Relaxed structures: Fm-3m NiSi2(111) on P63/mmc Pt2Si3(0001)

1 cell of NiSi2(111) on 1 of Pt2Si3(0001), with [1-10] along [11-20]; the film is strained by +2.7% and +2.7% in the plane and −1.5% along its normal. The learned potential PET-MAD placed the film on the substrate, for up to three pairs of terminations. DFT then relaxed up to 6 Å on each side of the interface, with the rest of the substrate held and the rest of the film rigid, and the same atoms of each slab alone.

The interface (4 Ni, 4 Pt and 14 Si atoms), relaxed in r2SCAN+rVV10:
22
Lattice="3.9026 0 0 -1.9513 3.3798 0 0 0 35.84" pbc="T T F"
Si 3.896 0.005 6.714
Pt -0.006 2.259 7.507
Si 1.945 1.131 8.454
Si 0.002 2.251 10.006
Pt 1.954 1.125 10.857
Si -1.82 3.277 12.259
Pt 2.146 0.948 13.55
Si 0.179 2.091 14.438
Si 2.107 1.027 15.984
Pt 0.15 2.175 16.845
Si 2.102 2.988 18.441
Ni 0.144 1.819 19.388
Si 2.095 0.723 20.062
Si 0.168 1.871 21.632
Ni 2.123 0.748 22.406
Si 2.123 3 23.13
Si 2.149 0.723 24.729
Ni 2.148 2.976 25.438
Si 0.197 1.849 26.189
Si 2.147 2.98 27.799
Ni 0.195 1.853 28.47
Si 2.147 0.726 29.197

The slab of P63/mmc Pt2Si3(0001) alone (4 Pt and 6 Si atoms), relaxed in r2SCAN+rVV10:
10
Lattice="3.9026 0 0 -1.9513 3.3798 0 0 0 23.04" pbc="T T F"
Si 3.896 0.005 6.555
Pt -0.006 2.259 7.347
Si 1.945 1.131 8.294
Si 0.002 2.251 9.847
Pt 1.954 1.125 10.697
Si 1.95 3.379 12.047
Pt 1.942 1.127 13.417
Si -0.01 2.255 14.18
Si 1.949 1.125 15.89
Pt -0.011 2.257 16.517

The strained slab of Fm-3m NiSi2(111) alone (4 Ni and 8 Si atoms), relaxed in r2SCAN+rVV10:
12
Lattice="3.9026 0 0 -1.9513 3.3798 0 0 0 24" pbc="T T F"
Si 2.069 2.991 6.754
Ni 0.117 1.865 7.447
Si 2.067 0.739 8.106
Si 0.129 1.858 9.722
Ni 2.085 0.728 10.463
Si 2.087 2.98 11.206
Si 2.11 0.714 12.8
Ni 2.11 2.967 13.508
Si 0.159 1.84 14.26
Si 2.108 2.971 15.87
Ni 0.157 1.844 16.54
Si 2.108 0.716 17.268

The interface (4 Ni, 4 Pt and 14 Si atoms), relaxed in r2SCAN+rVV10:
22
Lattice="3.9026 0 0 -1.9513 3.3798 0 0 0 35.84" pbc="T T F"
Si 1.959 1.148 6.761
Pt 0.008 2.274 7.437
Si 0.005 0.016 8.684
Pt -0.009 2.253 10.155
Si 1.944 1.127 11.019
Si -0.008 2.267 12.559
Pt 1.94 1.145 13.428
Si 1.95 3.374 14.792
Pt 1.959 1.097 16.135
Si 0.006 2.227 16.98
Si 1.956 1.11 18.545
Ni 0.004 2.237 19.291
Si 1.955 3.364 20.028
Si 0.008 2.236 21.609
Ni 1.956 3.365 22.34
Si 1.953 1.114 23.064
Si 1.955 3.367 24.665
Ni 1.955 1.113 25.374
Si 0.004 2.24 26.125
Si 1.95 1.114 27.735
Ni 0 2.24 28.405
Si 1.952 3.367 29.133

The slab of P63/mmc Pt2Si3(0001) alone (4 Pt and 6 Si atoms), relaxed in r2SCAN+rVV10:
10
Lattice="3.9026 0 0 -1.9513 3.3798 0 0 0 24" pbc="T T F"
Si 1.959 1.148 6.974
Pt 0.008 2.274 7.651
Si 0.005 0.016 8.897
Pt -0.009 2.253 10.368
Si 1.944 1.127 11.233
Si -0.044 2.292 12.773
Pt 1.868 1.191 13.633
Si -1.611 3.193 15.119
Pt 2.379 0.886 16.329
Si 0.406 2.025 16.996

The interface (4 Ni, 4 Pt and 14 Si atoms), relaxed in r2SCAN+rVV10:
22
Lattice="3.9026 0 0 -1.9513 3.3798 0 0 0 35.84" pbc="T T F"
Pt 1.941 1.131 6.826
Si -0.011 2.257 7.423
Si 1.944 1.134 9.157
Pt -0.008 2.261 9.904
Si 3.897 0.006 11.264
Pt -0.059 2.285 12.636
Si 1.902 1.153 13.473
Si -0.011 2.254 15.036
Pt 1.943 1.126 15.987
Si 1.943 3.378 16.93
Si 1.958 1.112 18.497
Ni 1.956 3.366 19.224
Si 0.003 2.24 19.964
Si 1.957 3.364 21.553
Ni 0.008 2.236 22.278
Si 1.961 1.108 22.996
Si 0.024 2.225 24.601
Ni 1.975 1.099 25.309
Si -1.927 3.352 26.061
Si 1.973 1.103 27.671
Ni -1.929 3.356 28.341
Si 0.022 2.228 29.069

The slab of P63/mmc Pt2Si3(0001) alone (4 Pt and 6 Si atoms), relaxed in r2SCAN+rVV10:
10
Lattice="3.9026 0 0 -1.9513 3.3798 0 0 0 23.04" pbc="T T F"
Pt 1.941 1.131 6.554
Si -0.011 2.257 7.151
Si 1.944 1.134 8.885
Pt -0.008 2.261 9.633
Si 3.897 0.006 10.992
Pt -0.017 2.262 12.359
Si 1.943 1.13 13.176
Si 0.009 2.25 14.754
Pt 1.964 1.121 15.68
Si -1.94 3.375 16.419
